Relaxed structures from a DFT study of CoSi2 (Fm-3m); fluorite-type structure, in tension along [100]

They can include metastable forms, forms that only their symmetry keeps from distorting, and reference structures, such as a clean host or a free molecule. Many lattices were held, and may come from another functional.

The crystal (CoSi2), relaxed in r2SCAN with its tensile strain held at 1% and its other strains free:
{"group": "I4/mmm", "cell": {"a": 3.743, "c": 5.366}, "sites": [["Co", "2a", 0, 0, 0], ["Si", "4d", 0, 0.5, 0.25]]}

The crystal (CoSi2), relaxed in r2SCAN with its tensile strain held at 2.5% and its other strains free:
{"group": "I4/mmm", "cell": {"a": 3.722, "c": 5.446}, "sites": [["Co", "2a", 0, 0, 0], ["Si", "4d", 0, 0.5, 0.25]]}

The crystal (CoSi2), relaxed in r2SCAN with its tensile strain held at 5% and its other strains free:
{"group": "I4/mmm", "cell": {"a": 3.689, "c": 5.578}, "sites": [["Co", "2a", 0, 0, 0], ["Si", "4d", 0, 0.5, 0.25]]}

The crystal (CoSi2), relaxed in r2SCAN with its tensile strain held at 7.5% and its other strains free:
{"group": "I4/mmm", "cell": {"a": 3.657, "c": 5.711}, "sites": [["Co", "2a", 0, 0, 0], ["Si", "4d", 0, 0.5, 0.25]]}

The crystal (CoSi2), relaxed in r2SCAN with its tensile strain held at 10% and its other strains free:
{"group": "I4/mmm", "cell": {"a": 3.627, "c": 5.844}, "sites": [["Co", "2a", 0, 0, 0], ["Si", "4d", 0, 0.5, 0.25]]}

The crystal (CoSi2), relaxed in r2SCAN with its tensile strain held at 12.5% and its other strains free:
{"group": "I4/mmm", "cell": {"a": 3.599, "c": 5.977}, "sites": [["Co", "2a", 0, 0, 0], ["Si", "4d", 0, 0.5, 0.25]]}

The crystal (CoSi2), relaxed in r2SCAN with its tensile strain held at 15% and its other strains free:
{"group": "I4/mmm", "cell": {"a": 3.574, "c": 6.11}, "sites": [["Co", "2a", 0, 0, 0], ["Si", "4d", 0, 0.5, 0.25]]}

The crystal (CoSi2), relaxed in r2SCAN with its tensile strain held at 17.5% and its other strains free:
{"group": "I4/mmm", "cell": {"a": 3.55, "c": 6.242}, "sites": [["Co", "2a", 0, 0, 0], ["Si", "4d", 0, 0.5, 0.25]]}

The crystal (CoSi2), relaxed in r2SCAN with its tensile strain held at 20% and its other strains free:
{"group": "I4/mmm", "cell": {"a": 3.528, "c": 6.375}, "sites": [["Co", "2a", 0, 0, 0], ["Si", "4d", 0, 0.5, 0.25]]}

The crystal (CoSi2), relaxed in r2SCAN with its tensile strain held at 22.5% and its other strains free:
{"group": "I4/mmm", "cell": {"a": 3.51, "c": 6.508}, "sites": [["Co", "2a", 0, 0, 0], ["Si", "4d", 0, 0.5, 0.25]]}

The crystal (CoSi2), relaxed in r2SCAN with its tensile strain held at 25% and its other strains free:
{"group": "I4/mmm", "cell": {"a": 3.495, "c": 6.641}, "sites": [["Co", "2a", 0, 0, 0], ["Si", "4d", 0, 0.5, 0.25]]}

The crystal (CoSi2), relaxed in r2SCAN with its tensile strain held at 27.5% and its other strains free:
{"group": "I4/mmm", "cell": {"a": 3.48, "c": 6.774}, "sites": [["Co", "2a", 0, 0, 0], ["Si", "4d", 0, 0.5, 0.25]]}

The crystal (CoSi2), relaxed in r2SCAN with its tensile strain held at 30% and its other strains free:
{"group": "I4/mmm", "cell": {"a": 3.467, "c": 6.907}, "sites": [["Co", "2a", 0, 0, 0], ["Si", "4d", 0, 0.5, 0.25]]}

The crystal (CoSi2), relaxed in r2SCAN with its tensile strain held at 32.5% and its other strains free:
{"group": "I4/mmm", "cell": {"a": 3.456, "c": 7.039}, "sites": [["Co", "2a", 0, 0, 0], ["Si", "4d", 0, 0.5, 0.25]]}

The crystal (CoSi2), relaxed in r2SCAN with its tensile strain held at 35% and its other strains free:
{"group": "I4/mmm", "cell": {"a": 3.445, "c": 7.172}, "sites": [["Co", "2a", 0, 0, 0], ["Si", "4d", 0, 0.5, 0.25]]}

The crystal (CoSi2), relaxed in r2SCAN with its tensile strain held at 37.5% and its other strains free:
{"group": "I4/mmm", "cell": {"a": 3.435, "c": 7.305}, "sites": [["Co", "2a", 0, 0, 0], ["Si", "4d", 0, 0.5, 0.25]]}

The crystal (CoSi2), relaxed in r2SCAN with its tensile strain held at 40% and its other strains free:
{"group": "I4/mmm", "cell": {"a": 3.426, "c": 7.438}, "sites": [["Co", "2a", 0, 0, 0], ["Si", "4d", 0, 0.5, 0.25]]}

The crystal (CoSi2), relaxed in r2SCAN with its tensile strain held at 42.5% and its other strains free:
{"group": "I4/mmm", "cell": {"a": 3.417, "c": 7.571}, "sites": [["Co", "2a", 0, 0, 0], ["Si", "4d", 0, 0.5, 0.25]]}

The crystal (CoSi2), relaxed in r2SCAN with its tensile strain held at 45% and its other strains free:
{"group": "I4/mmm", "cell": {"a": 3.41, "c": 7.703}, "sites": [["Co", "2a", 0, 0, 0], ["Si", "4d", 0, 0.5, 0.25]]}

The crystal (CoSi2), relaxed in r2SCAN with its tensile strain held at 47.5% and its other strains free:
{"group": "I4/mmm", "cell": {"a": 3.403, "c": 7.836}, "sites": [["Co", "2a", 0, 0, 0], ["Si", "4d", 0, 0.5, 0.25]]}

The crystal (CoSi2), relaxed in r2SCAN with its tensile strain held at 50% and its other strains free:
{"group": "I4/mmm", "cell": {"a": 3.397, "c": 7.969}, "sites": [["Co", "2a", 0, 0, 0], ["Si", "4d", 0, 0.5, 0.25]]}

The crystal (CoSi2), relaxed in r2SCAN with its tensile strain held at 52.5% and its other strains free:
{"group": "I4/mmm", "cell": {"a": 3.391, "c": 8.102}, "sites": [["Co", "2a", 0, 0, 0], ["Si", "4d", 0, 0.5, 0.25]]}

The crystal (CoSi2), relaxed in r2SCAN with its tensile strain held at 55% and its other strains free:
{"group": "I4/mmm", "cell": {"a": 3.386, "c": 8.235}, "sites": [["Co", "2a", 0, 0, 0], ["Si", "4d", 0, 0.5, 0.25]]}

The crystal (CoSi2), relaxed in r2SCAN with its tensile strain held at 60% and its other strains free:
{"group": "I4/mmm", "cell": {"a": 3.377, "c": 8.5}, "sites": [["Co", "2a", 0, 0, 0], ["Si", "4d", 0, 0.5, 0.25]]}

The crystal (CoSi2), relaxed in r2SCAN with its tensile strain held at 62.5% and its other strains free:
{"group": "I4/mmm", "cell": {"a": 3.373, "c": 8.633}, "sites": [["Co", "2a", 0, 0, 0], ["Si", "4d", 0, 0.5, 0.25]]}

The crystal (CoSi2), relaxed in r2SCAN with its tensile strain held at 65% and its other strains free:
{"group": "I4/mmm", "cell": {"a": 3.368, "c": 8.766}, "sites": [["Co", "2a", 0, 0, 0], ["Si", "4d", 0, 0.5, 0.25]]}

The crystal (CoSi2), relaxed in r2SCAN with its tensile strain held at 57.5% and its other strains free:
{"group": "I4/mmm", "cell": {"a": 3.381, "c": 8.368}, "sites": [["Co", "2a", 0, 0, 0], ["Si", "4d", 0, 0.5, 0.25]]}

The crystal (CoSi2), relaxed in PBEsol with its tensile strain held at 1% and its other strains free:
{"group": "I4/mmm", "cell": {"a": 3.744, "c": 5.368}, "sites": [["Co", "2a", 0, 0, 0], ["Si", "4d", 0, 0.5, 0.25]]}

The crystal (CoSi2), relaxed in PBEsol with its tensile strain held at 2.5% and its other strains free:
{"group": "I4/mmm", "cell": {"a": 3.723, "c": 5.448}, "sites": [["Co", "2a", 0, 0, 0], ["Si", "4d", 0, 0.5, 0.25]]}

The crystal (CoSi2), relaxed in PBEsol with its tensile strain held at 5% and its other strains free:
{"group": "I4/mmm", "cell": {"a": 3.689, "c": 5.581}, "sites": [["Co", "2a", 0, 0, 0], ["Si", "4d", 0, 0.5, 0.25]]}

The crystal (CoSi2), relaxed in PBEsol with its tensile strain held at 7.5% and its other strains free:
{"group": "I4/mmm", "cell": {"a": 3.658, "c": 5.713}, "sites": [["Co", "2a", 0, 0, 0], ["Si", "4d", 0, 0.5, 0.25]]}

The crystal (CoSi2), relaxed in PBEsol with its tensile strain held at 10% and its other strains free:
{"group": "I4/mmm", "cell": {"a": 3.628, "c": 5.846}, "sites": [["Co", "2a", 0, 0, 0], ["Si", "4d", 0, 0.5, 0.25]]}

The crystal (CoSi2), relaxed in PBEsol with its tensile strain held at 12.5% and its other strains free:
{"group": "I4/mmm", "cell": {"a": 3.6, "c": 5.979}, "sites": [["Co", "2a", 0, 0, 0], ["Si", "4d", 0, 0.5, 0.25]]}

The crystal (CoSi2), relaxed in PBEsol with its tensile strain held at 15% and its other strains free:
{"group": "I4/mmm", "cell": {"a": 3.575, "c": 6.112}, "sites": [["Co", "2a", 0, 0, 0], ["Si", "4d", 0, 0.5, 0.25]]}

The crystal (CoSi2), relaxed in PBEsol with its tensile strain held at 17.5% and its other strains free:
{"group": "I4/mmm", "cell": {"a": 3.551, "c": 6.245}, "sites": [["Co", "2a", 0, 0, 0], ["Si", "4d", 0, 0.5, 0.25]]}

The crystal (CoSi2), relaxed in PBEsol with its tensile strain held at 20% and its other strains free:
{"group": "I4/mmm", "cell": {"a": 3.529, "c": 6.378}, "sites": [["Co", "2a", 0, 0, 0], ["Si", "4d", 0, 0.5, 0.25]]}

The crystal (CoSi2), relaxed in PBEsol with its tensile strain held at 22.5% and its other strains free:
{"group": "I4/mmm", "cell": {"a": 3.511, "c": 6.511}, "sites": [["Co", "2a", 0, 0, 0], ["Si", "4d", 0, 0.5, 0.25]]}

The crystal (CoSi2), relaxed in PBEsol with its tensile strain held at 25% and its other strains free:
{"group": "I4/mmm", "cell": {"a": 3.494, "c": 6.644}, "sites": [["Co", "2a", 0, 0, 0], ["Si", "4d", 0, 0.5, 0.25]]}

The crystal (CoSi2), relaxed in PBEsol with its tensile strain held at 27.5% and its other strains free:
{"group": "I4/mmm", "cell": {"a": 3.48, "c": 6.776}, "sites": [["Co", "2a", 0, 0, 0], ["Si", "4d", 0, 0.5, 0.25]]}

The crystal (CoSi2), relaxed in PBEsol with its tensile strain held at 30% and its other strains free:
{"group": "I4/mmm", "cell": {"a": 3.465, "c": 6.909}, "sites": [["Co", "2a", 0, 0, 0], ["Si", "4d", 0, 0.5, 0.25]]}

The crystal (CoSi2), relaxed in PBEsol with its tensile strain held at 32.5% and its other strains free:
{"group": "I4/mmm", "cell": {"a": 3.453, "c": 7.042}, "sites": [["Co", "2a", 0, 0, 0], ["Si", "4d", 0, 0.5, 0.25]]}

The crystal (CoSi2), relaxed in PBEsol with its tensile strain held at 35% and its other strains free:
{"group": "I4/mmm", "cell": {"a": 3.442, "c": 7.175}, "sites": [["Co", "2a", 0, 0, 0], ["Si", "4d", 0, 0.5, 0.25]]}

The crystal (CoSi2), relaxed in PBEsol with its tensile strain held at 37.5% and its other strains free:
{"group": "I4/mmm", "cell": {"a": 3.43, "c": 7.308}, "sites": [["Co", "2a", 0, 0, 0], ["Si", "4d", 0, 0.5, 0.25]]}

The crystal (CoSi2), relaxed in PBEsol with its tensile strain held at 40% and its other strains free:
{"group": "I4/mmm", "cell": {"a": 3.42, "c": 7.441}, "sites": [["Co", "2a", 0, 0, 0], ["Si", "4d", 0, 0.5, 0.25]]}

The crystal (CoSi2), relaxed in PBEsol with its tensile strain held at 42.5% and its other strains free:
{"group": "I4/mmm", "cell": {"a": 3.411, "c": 7.574}, "sites": [["Co", "2a", 0, 0, 0], ["Si", "4d", 0, 0.5, 0.25]]}

The crystal (CoSi2), relaxed in PBEsol with its tensile strain held at 45% and its other strains free:
{"group": "I4/mmm", "cell": {"a": 3.401, "c": 7.707}, "sites": [["Co", "2a", 0, 0, 0], ["Si", "4d", 0, 0.5, 0.25]]}

The crystal (CoSi2), relaxed in PBEsol with its tensile strain held at 47.5% and its other strains free:
{"group": "I4/mmm", "cell": {"a": 3.393, "c": 7.839}, "sites": [["Co", "2a", 0, 0, 0], ["Si", "4d", 0, 0.5, 0.25]]}

The crystal (CoSi2), relaxed in PBEsol with its tensile strain held at 50% and its other strains free:
{"group": "I4/mmm", "cell": {"a": 3.386, "c": 7.972}, "sites": [["Co", "2a", 0, 0, 0], ["Si", "4d", 0, 0.5, 0.25]]}

The crystal (CoSi2), relaxed in PBEsol with its tensile strain held at 52.5% and its other strains free:
{"group": "I4/mmm", "cell": {"a": 3.379, "c": 8.105}, "sites": [["Co", "2a", 0, 0, 0], ["Si", "4d", 0, 0.5, 0.25]]}

The crystal (CoSi2), relaxed in PBEsol with its tensile strain held at 57.5% and its other strains free:
{"group": "I4/mmm", "cell": {"a": 3.366, "c": 8.371}, "sites": [["Co", "2a", 0, 0, 0], ["Si", "4d", 0, 0.5, 0.25]]}

The crystal (CoSi2), relaxed in PBEsol with its tensile strain held at 60% and its other strains free:
{"group": "I4/mmm", "cell": {"a": 3.361, "c": 8.504}, "sites": [["Co", "2a", 0, 0, 0], ["Si", "4d", 0, 0.5, 0.25]]}

The crystal (CoSi2), relaxed in PBEsol with its tensile strain held at 62.5% and its other strains free:
{"group": "I4/mmm", "cell": {"a": 3.357, "c": 8.637}, "sites": [["Co", "2a", 0, 0, 0], ["Si", "4d", 0, 0.5, 0.25]]}

The crystal (CoSi2), relaxed in PBEsol with its tensile strain held at 65% and its other strains free:
{"group": "I4/mmm", "cell": {"a": 3.352, "c": 8.769}, "sites": [["Co", "2a", 0, 0, 0], ["Si", "4d", 0, 0.5, 0.25]]}

The crystal (CoSi2), relaxed in PBEsol with its tensile strain held at 67.5% and its other strains free:
{"group": "I4/mmm", "cell": {"a": 3.349, "c": 8.902}, "sites": [["Co", "2a", 0, 0, 0], ["Si", "4d", 0, 0.5, 0.25]]}

The crystal (CoSi2), relaxed in PBEsol with its tensile strain held at 55% and its other strains free:
{"group": "I4/mmm", "cell": {"a": 3.372, "c": 8.238}, "sites": [["Co", "2a", 0, 0, 0], ["Si", "4d", 0, 0.5, 0.25]]}

The crystal (CoSi2), relaxed in RPBE with its tensile strain held at 1% and its other strains free:
{"group": "I4/mmm", "cell": {"a": 3.794, "c": 5.44}, "sites": [["Co", "2a", 0, 0, 0], ["Si", "4d", 0, 0.5, 0.25]]}

The crystal (CoSi2), relaxed in RPBE with its tensile strain held at 2.5% and its other strains free:
{"group": "I4/mmm", "cell": {"a": 3.772, "c": 5.521}, "sites": [["Co", "2a", 0, 0, 0], ["Si", "4d", 0, 0.5, 0.25]]}

The crystal (CoSi2), relaxed in RPBE with its tensile strain held at 5% and its other strains free:
{"group": "I4/mmm", "cell": {"a": 3.738, "c": 5.655}, "sites": [["Co", "2a", 0, 0, 0], ["Si", "4d", 0, 0.5, 0.25]]}

The crystal (CoSi2), relaxed in RPBE with its tensile strain held at 7.5% and its other strains free:
{"group": "I4/mmm", "cell": {"a": 3.705, "c": 5.79}, "sites": [["Co", "2a", 0, 0, 0], ["Si", "4d", 0, 0.5, 0.25]]}

The crystal (CoSi2), relaxed in RPBE with its tensile strain held at 10% and its other strains free:
{"group": "I4/mmm", "cell": {"a": 3.674, "c": 5.925}, "sites": [["Co", "2a", 0, 0, 0], ["Si", "4d", 0, 0.5, 0.25]]}

The crystal (CoSi2), relaxed in RPBE with its tensile strain held at 12.5% and its other strains free:
{"group": "I4/mmm", "cell": {"a": 3.645, "c": 6.059}, "sites": [["Co", "2a", 0, 0, 0], ["Si", "4d", 0, 0.5, 0.25]]}

The crystal (CoSi2), relaxed in RPBE with its tensile strain held at 15% and its other strains free:
{"group": "I4/mmm", "cell": {"a": 3.619, "c": 6.194}, "sites": [["Co", "2a", 0, 0, 0], ["Si", "4d", 0, 0.5, 0.25]]}

The crystal (CoSi2), relaxed in RPBE with its tensile strain held at 17.5% and its other strains free:
{"group": "I4/mmm", "cell": {"a": 3.594, "c": 6.328}, "sites": [["Co", "2a", 0, 0, 0], ["Si", "4d", 0, 0.5, 0.25]]}

The crystal (CoSi2), relaxed in RPBE with its tensile strain held at 20% and its other strains free:
{"group": "I4/mmm", "cell": {"a": 3.572, "c": 6.463}, "sites": [["Co", "2a", 0, 0, 0], ["Si", "4d", 0, 0.5, 0.25]]}

The crystal (CoSi2), relaxed in RPBE with its tensile strain held at 22.5% and its other strains free:
{"group": "I4/mmm", "cell": {"a": 3.554, "c": 6.598}, "sites": [["Co", "2a", 0, 0, 0], ["Si", "4d", 0, 0.5, 0.25]]}

The crystal (CoSi2), relaxed in RPBE with its tensile strain held at 25% and its other strains free:
{"group": "I4/mmm", "cell": {"a": 3.537, "c": 6.732}, "sites": [["Co", "2a", 0, 0, 0], ["Si", "4d", 0, 0.5, 0.25]]}

The crystal (CoSi2), relaxed in RPBE with its tensile strain held at 27.5% and its other strains free:
{"group": "I4/mmm", "cell": {"a": 3.523, "c": 6.867}, "sites": [["Co", "2a", 0, 0, 0], ["Si", "4d", 0, 0.5, 0.25]]}

The crystal (CoSi2), relaxed in RPBE with its tensile strain held at 30% and its other strains free:
{"group": "I4/mmm", "cell": {"a": 3.508, "c": 7.002}, "sites": [["Co", "2a", 0, 0, 0], ["Si", "4d", 0, 0.5, 0.25]]}

The crystal (CoSi2), relaxed in RPBE with its tensile strain held at 32.5% and its other strains free:
{"group": "I4/mmm", "cell": {"a": 3.495, "c": 7.136}, "sites": [["Co", "2a", 0, 0, 0], ["Si", "4d", 0, 0.5, 0.25]]}

The crystal (CoSi2), relaxed in RPBE with its tensile strain held at 35% and its other strains free:
{"group": "I4/mmm", "cell": {"a": 3.485, "c": 7.271}, "sites": [["Co", "2a", 0, 0, 0], ["Si", "4d", 0, 0.5, 0.25]]}

The crystal (CoSi2), relaxed in RPBE with its tensile strain held at 37.5% and its other strains free:
{"group": "I4/mmm", "cell": {"a": 3.473, "c": 7.406}, "sites": [["Co", "2a", 0, 0, 0], ["Si", "4d", 0, 0.5, 0.25]]}

The crystal (CoSi2), relaxed in RPBE with its tensile strain held at 40% and its other strains free:
{"group": "I4/mmm", "cell": {"a": 3.463, "c": 7.54}, "sites": [["Co", "2a", 0, 0, 0], ["Si", "4d", 0, 0.5, 0.25]]}

The crystal (CoSi2), relaxed in RPBE with its tensile strain held at 42.5% and its other strains free:
{"group": "I4/mmm", "cell": {"a": 3.454, "c": 7.675}, "sites": [["Co", "2a", 0, 0, 0], ["Si", "4d", 0, 0.5, 0.25]]}

The crystal (CoSi2), relaxed in RPBE with its tensile strain held at 45% and its other strains free:
{"group": "I4/mmm", "cell": {"a": 3.445, "c": 7.81}, "sites": [["Co", "2a", 0, 0, 0], ["Si", "4d", 0, 0.5, 0.25]]}

The crystal (CoSi2), relaxed in RPBE with its tensile strain held at 47.5% and its other strains free:
{"group": "I4/mmm", "cell": {"a": 3.438, "c": 7.944}, "sites": [["Co", "2a", 0, 0, 0], ["Si", "4d", 0, 0.5, 0.25]]}

The crystal (CoSi2), relaxed in RPBE with its tensile strain held at 50% and its other strains free:
{"group": "I4/mmm", "cell": {"a": 3.43, "c": 8.079}, "sites": [["Co", "2a", 0, 0, 0], ["Si", "4d", 0, 0.5, 0.25]]}

The crystal (CoSi2), relaxed in RPBE with its tensile strain held at 52.5% and its other strains free:
{"group": "I4/mmm", "cell": {"a": 3.424, "c": 8.214}, "sites": [["Co", "2a", 0, 0, 0], ["Si", "4d", 0, 0.5, 0.25]]}

The crystal (CoSi2), relaxed in RPBE with its tensile strain held at 57.5% and its other strains free:
{"group": "I4/mmm", "cell": {"a": 3.412, "c": 8.483}, "sites": [["Co", "2a", 0, 0, 0], ["Si", "4d", 0, 0.5, 0.25]]}

The crystal (CoSi2), relaxed in RPBE with its tensile strain held at 60% and its other strains free:
{"group": "I4/mmm", "cell": {"a": 3.406, "c": 8.618}, "sites": [["Co", "2a", 0, 0, 0], ["Si", "4d", 0, 0.5, 0.25]]}

The crystal (CoSi2), relaxed in RPBE with its tensile strain held at 62.5% and its other strains free:
{"group": "I4/mmm", "cell": {"a": 3.402, "c": 8.752}, "sites": [["Co", "2a", 0, 0, 0], ["Si", "4d", 0, 0.5, 0.25]]}

The crystal (CoSi2), relaxed in RPBE with its tensile strain held at 65% and its other strains free:
{"group": "I4/mmm", "cell": {"a": 3.397, "c": 8.887}, "sites": [["Co", "2a", 0, 0, 0], ["Si", "4d", 0, 0.5, 0.25]]}

The crystal (CoSi2), relaxed in RPBE with its tensile strain held at 67.5% and its other strains free:
{"group": "I4/mmm", "cell": {"a": 3.394, "c": 9.021}, "sites": [["Co", "2a", 0, 0, 0], ["Si", "4d", 0, 0.5, 0.25]]}

The crystal (CoSi2), relaxed in RPBE with its tensile strain held at 55% and its other strains free:
{"group": "I4/mmm", "cell": {"a": 3.417, "c": 8.348}, "sites": [["Co", "2a", 0, 0, 0], ["Si", "4d", 0, 0.5, 0.25]]}
